Relaxed structures from a DFT study of one Mn atom on free-standing graphene with a 21.8° tilt boundary of pentagons and heptagons

They can include metastable forms and reference structures, such as a clean host or a free molecule. Learned potentials proposed many of the starting structures, and made any amorphous part.

A slab (C96Mn, net moment 3 μB), relaxed in r2SCAN+rVV10:
97
Lattice="13.051 0 0 0 19.346 0 0 0 14" pbc="T T F"
C 11.615 0.724 6.048
C 0.951 1.396 6.039
C 12.606 1.726 6.017
C 1.849 2.53 6.048
C 12.131 3.093 6.034
C 10.734 3.415 6.046
C 1.507 -0.001 6.06
C 2.894 0 6.079
C 8.019 0 6.105
C 9.411 0 6.09
C 5.092 0.721 6.083
C 3.743 1.107 6.064
C 10.257 1.105 6.064
C 7.471 1.383 6.086
C 6.078 1.712 6.08
C 3.258 2.381 6.053
C 9.777 2.379 6.055
C 8.365 2.519 6.069
C 5.606 3.086 6.071
C 4.214 3.415 6.062
C 1.385 3.873 6.053
C 7.907 3.868 6.074
C 0 4.167 6.052
C 6.524 4.162 6.079
C 3.741 4.741 6.077
C 10.265 4.739 6.07
C 2.322 4.944 6.075
C 8.843 4.939 6.082
C 6.061 5.516 6.1
C 12.586 5.518 6.082
C 4.678 5.81 6.104
C 11.202 5.81 6.091
C 1.848 6.267 6.11
C 8.372 6.264 6.116
C 0.454 6.594 6.116
C 6.978 6.592 6.127
C 4.219 7.157 6.142
C 10.744 7.156 6.133
C 2.805 7.3 6.15
C 9.329 7.299 6.147
C 12.131 16.253 6.138
C 1.849 16.816 6.137
C 3.258 16.965 6.142
C 9.777 16.968 6.145
C 6.077 17.635 6.143
C 12.607 17.619 6.081
C 0.951 17.949 6.09
C 7.471 17.964 6.137
C 3.743 18.239 6.11
C 10.257 18.241 6.11
C 5.092 18.625 6.113
C 11.615 18.621 6.078
C 6.505 7.963 6.166
C 13.03 7.964 6.158
C 5.112 8.289 6.173
C 11.637 8.289 6.163
C 2.319 8.569 6.199
C 8.845 8.569 6.196
C 0.966 8.956 6.199
C 7.491 8.955 6.202
C 3.171 9.672 6.228
C 4.558 9.673 6.212
C 9.697 9.672 6.221
C 11.083 9.673 6.202
C 0.966 10.389 6.228
C 7.491 10.39 6.231
C 2.319 10.776 6.245
C 8.845 10.776 6.241
C 5.112 11.056 6.224
C 11.637 11.057 6.214
C 6.505 11.383 6.229
C 13.03 11.382 6.221
C 2.805 12.046 6.239
C 9.329 12.047 6.235
C 4.219 12.189 6.231
C 10.744 12.19 6.222
C 0.454 12.753 6.218
C 6.978 12.755 6.229
C 1.848 13.08 6.223
C 8.372 13.082 6.228
C 4.678 13.537 6.221
C 11.202 13.537 6.207
C 6.061 13.831 6.218
C 12.586 13.829 6.2
C 2.322 14.403 6.201
C 8.843 14.408 6.207
C 3.741 14.606 6.203
C 10.265 14.608 6.195
C 0 15.18 6.17
C 6.524 15.185 6.197
C 1.385 15.474 6.169
C 7.907 15.479 6.189
C 4.214 15.932 6.175
C 10.734 15.932 6.159
C 5.606 16.261 6.173
C 8.365 16.828 6.158
Mn 12.883 0.04 7.983

A slab (C96Mn, net moment 3 μB), relaxed in r2SCAN+rVV10:
97
Lattice="13.051 0 0 0 19.346 0 0 0 14" pbc="T T F"
C 2.315 8.569 5.817
C 8.841 8.569 5.817
C 0.963 8.955 5.823
C 7.488 8.955 5.823
C 3.167 9.673 5.813
C 4.554 9.673 5.834
C 9.693 9.673 5.813
C 11.079 9.673 5.835
C 0.963 10.391 5.825
C 7.488 10.392 5.825
C 2.315 10.777 5.82
C 8.841 10.778 5.821
C 2.319 4.942 5.944
C 8.841 4.938 5.944
C 6.058 5.515 5.925
C 12.584 5.517 5.926
C 4.674 5.809 5.915
C 11.2 5.809 5.916
C 1.845 6.265 5.894
C 8.369 6.264 5.894
C 0.45 6.592 5.888
C 6.976 6.591 5.887
C 4.215 7.156 5.872
C 10.741 7.155 5.872
C 2.801 7.299 5.856
C 9.326 7.298 5.857
C 6.502 7.963 5.853
C 13.027 7.964 5.854
C 5.109 8.29 5.852
C 11.634 8.289 5.853
C 5.109 11.057 5.853
C 11.634 11.057 5.853
C 6.502 11.383 5.854
C 13.027 11.383 5.854
C 2.801 12.047 5.858
C 9.326 12.048 5.859
C 4.215 12.19 5.872
C 10.741 12.191 5.873
C 0.45 12.755 5.888
C 6.976 12.756 5.887
C 1.845 13.082 5.894
C 8.369 13.082 5.894
C 4.674 13.537 5.913
C 11.2 13.537 5.914
C 6.058 13.832 5.923
C 12.584 13.83 5.925
C 2.319 14.405 5.942
C 8.841 14.408 5.943
C 3.738 14.607 5.95
C 0.949 1.391 6.048
C 7.466 1.381 6.045
C 6.071 1.712 6.042
C 3.254 2.38 6.039
C 9.773 2.388 6.044
C 1.843 2.525 6.025
C 8.363 2.521 6.026
C 5.602 3.086 6.008
C 12.134 3.086 6.013
C 4.209 3.414 6.001
C 10.733 3.415 6.004
C 1.382 3.87 5.982
C 7.904 3.869 5.981
C -0.001 4.164 5.973
C 6.52 4.162 5.97
C 3.738 4.74 5.952
C 10.262 4.739 5.952
C 10.262 14.607 5.951
C -0.001 15.182 5.971
C 6.52 15.185 5.968
C 1.382 15.476 5.98
C 7.904 15.478 5.979
C 4.209 15.933 6
C 10.733 15.932 6.004
C 5.602 16.261 6.006
C 12.134 16.261 6.012
C 1.843 16.822 6.024
C 8.363 16.826 6.026
C 3.254 16.966 6.039
C 9.773 16.958 6.045
C 6.071 17.635 6.042
C 0.949 17.956 6.048
C 7.466 17.966 6.045
C 1.501 0 6.067
C 2.884 0 6.087
C 8.006 0 6.068
C 9.408 0 6.095
C 5.086 0.723 6.074
C 11.623 0.72 6.087
C 3.738 1.107 6.078
C 10.261 1.109 6.082
C 12.617 1.725 6.051
C 12.617 17.621 6.052
C 3.738 18.239 6.081
C 10.261 18.238 6.086
C 5.086 18.624 6.075
C 11.623 18.626 6.089
Mn 10.758 0.007 8.187

A slab (C96Mn, net moment 3 μB), relaxed in r2SCAN+rVV10:
97
Lattice="13.051 0 0 0 19.346 0 0 0 14" pbc="T T F"
C 2.805 7.301 6.042
C 9.33 7.299 6.046
C 6.505 7.963 6.037
C 13.031 7.964 6.024
C 5.113 8.29 6.03
C 11.638 8.289 6.02
C 2.32 8.57 5.994
C 8.845 8.569 6
C 0.967 8.956 5.988
C 7.491 8.956 6
C 3.172 9.673 5.971
C 4.558 9.673 5.992
C 9.697 9.673 5.972
C 11.083 9.673 5.985
C 0.967 10.39 5.962
C 7.491 10.39 5.974
C 2.32 10.776 5.953
C 8.845 10.777 5.958
C 5.113 11.057 5.985
C 11.638 11.057 5.974
C 6.505 11.383 5.981
C 13.031 11.382 5.968
C 2.805 12.046 5.963
C 9.33 12.048 5.965
C 4.219 12.19 5.979
C 10.744 12.191 5.971
C 0.454 12.753 5.972
C 6.979 12.755 5.987
C 1.848 13.08 5.975
C 8.372 13.083 5.984
C 4.678 13.537 5.998
C 11.202 13.538 5.983
C 6.061 13.831 6.007
C 12.586 13.829 5.986
C 2.322 14.404 6.003
C 8.844 14.408 6.01
C 3.742 14.606 6.016
C 10.265 14.608 6.006
C 0.001 15.181 6.01
C 6.524 15.185 6.039
C 1.386 15.474 6.024
C 7.908 15.479 6.044
C 10.735 15.933 6.041
C 12.131 16.254 6.037
C 1.507 0 6.132
C 0.951 1.397 6.128
C 12.607 1.727 6.12
C 1.849 2.53 6.149
C 12.131 3.093 6.131
C 10.735 3.414 6.145
C 1.386 3.873 6.125
C 7.908 3.867 6.147
C 0.001 4.166 6.114
C 6.524 4.162 6.141
C 3.742 4.741 6.124
C 10.265 4.739 6.119
C 2.322 4.944 6.112
C 8.844 4.939 6.121
C 6.061 5.516 6.109
C 12.586 5.518 6.09
C 4.678 5.81 6.099
C 11.203 5.809 6.086
C 1.848 6.267 6.074
C 8.372 6.264 6.084
C 0.454 6.594 6.062
C 6.979 6.592 6.077
C 4.219 7.157 6.057
C 10.744 7.156 6.051
C 4.214 15.932 6.06
C 5.606 16.261 6.075
C 1.849 16.816 6.071
C 8.365 16.828 6.09
C 3.258 16.965 6.097
C 9.777 16.968 6.096
C 6.078 17.635 6.124
C 12.607 17.621 6.06
C 0.951 17.95 6.083
C 7.472 17.963 6.128
C 11.615 18.621 6.133
C 2.893 -0.001 6.182
C 8.02 0 6.169
C 9.412 -0.001 6.188
C 5.092 0.721 6.194
C 11.616 0.725 6.163
C 3.743 1.107 6.201
C 10.258 1.105 6.201
C 7.472 1.382 6.174
C 6.078 1.711 6.179
C 3.258 2.381 6.175
C 9.777 2.378 6.18
C 8.365 2.519 6.171
C 5.606 3.085 6.164
C 4.214 3.415 6.158
C 3.743 18.239 6.16
C 10.258 18.24 6.155
C 5.092 18.624 6.168
Mn 12.905 19.295 8.047
